Relaxed structures: Pm-3m MgAg(110) on F-43m GaAs(110)

3 cells of MgAg(110) on 2 of GaAs(110), with [1-11] along [001]; the film is strained by −0.7% and −0.7% in the plane and +0.6% along its normal. The learned potential PET-MAD placed the film on the substrate, for up to three pairs of terminations. DFT then relaxed up to 6 Å on each side of the interface, with the rest of the substrate held and the rest of the film rigid, and the same atoms of each slab alone.

The interface (15 Ag, 24 As, 24 Ga and 15 Mg atoms), relaxed in r2SCAN+rVV10:
78
Lattice="0 5.6497 0 -7.9899 0 0 0 0 48" pbc="T T F"
As -4.003 1.229 7.066
As -0.008 1.229 7.066
Ga -6 2.421 7.735
Ga -2.005 2.421 7.735
Ga -3.996 0.015 9.22
Ga -0.001 0.015 9.22
As -5.995 4.246 9.319
As -2 4.246 9.319
As -3.996 1.387 11.285
As -0.001 1.387 11.285
Ga -5.992 2.811 11.317
Ga -1.998 2.811 11.317
Ga -3.995 0 13.299
Ga 0 0 13.299
As -5.992 4.237 13.299
As -1.998 4.237 13.299
As -3.995 1.412 15.296
As 0 1.412 15.296
Ga -5.992 2.825 15.296
Ga -1.998 2.825 15.296
Ga -3.995 0 17.294
Ga 0 0 17.294
As -5.992 4.237 17.294
As -1.998 4.237 17.294
As -3.995 1.412 19.291
As 0 1.412 19.291
Ga -5.992 2.825 19.291
Ga -1.998 2.825 19.291
Ga -3.995 0 21.289
Ga 0 0 21.289
As -5.992 4.237 21.289
As -1.998 4.237 21.289
As -3.995 1.412 23.286
As 0 1.412 23.286
Ga -5.992 2.825 23.286
Ga -1.998 2.825 23.286
As -5.999 4.225 25.297
As -2.001 4.253 25.268
Ga -7.982 5.646 25.278
Ga -4.012 5.641 25.281
Ga -2.006 2.807 27.225
As -4.003 1.416 27.269
As -0.009 1.416 27.269
Ga -6.001 2.834 27.315
Ga -0.071 0.051 29.297
As -2.014 4.134 29.271
As -5.987 4.257 29.338
Ga -3.955 0.198 29.377
Mg -1.022 2.294 31.142
Mg -3.721 3.977 31.448
Mg -6.258 0.466 31.476
Ag -3.606 1.193 31.758
Ag -6.385 3.239 31.752
Ag -0.988 5.197 31.8
Ag -2.283 3.143 33.691
Ag -7.678 1.419 33.764
Ag -4.987 5.073 33.857
Mg -2.337 0.348 34.028
Mg -4.975 2.263 33.96
Mg -7.651 4.198 33.993
Mg -6.321 0.383 36.275
Ag -3.658 1.325 36.275
Mg -0.994 2.266 36.275
Ag -6.321 3.208 36.275
Mg -3.658 4.149 36.275
Ag -0.994 5.091 36.275
Mg -2.324 0.384 38.544
Mg -4.988 2.267 38.544
Mg -7.651 4.15 38.544
Ag -7.653 1.327 38.64
Ag -2.326 3.21 38.64
Ag -4.99 5.094 38.64
Ag -3.652 1.332 40.77
Ag -6.315 3.215 40.77
Ag -0.988 5.098 40.77
Mg -6.317 0.39 41.016
Mg -0.99 2.273 41.016
Mg -3.653 4.156 41.016

The strained slab of Pm-3m MgAg(110) alone (15 Ag and 15 Mg atoms), relaxed in r2SCAN+rVV10:
30
Lattice="0 5.6497 0 -7.9899 0 0 0 0 23.04" pbc="T T F"
Mg -6.326 0.399 6.707
Mg -0.999 2.282 6.707
Mg -3.663 4.165 6.707
Ag -3.663 1.34 6.966
Ag -6.326 3.223 6.966
Ag -0.999 5.106 6.966
Ag -7.66 1.337 9.14
Ag -2.333 3.22 9.14
Ag -4.997 5.103 9.14
Mg -2.333 0.395 9.204
Mg -4.997 2.278 9.204
Mg -7.66 4.162 9.204
Mg -6.33 0.394 11.522
Ag -3.667 1.335 11.522
Mg -1.003 2.277 11.522
Ag -6.33 3.218 11.522
Mg -3.667 4.16 11.522
Ag -1.003 5.102 11.522
Mg -2.333 0.394 13.791
Mg -4.997 2.277 13.791
Mg -7.66 4.16 13.791
Ag -7.662 1.338 13.887
Ag -2.335 3.221 13.887
Ag -4.999 5.104 13.887
Ag -3.661 1.342 16.017
Ag -6.324 3.226 16.017
Ag -0.997 5.109 16.017
Mg -6.326 0.4 16.264
Mg -0.999 2.283 16.264
Mg -3.662 4.167 16.264
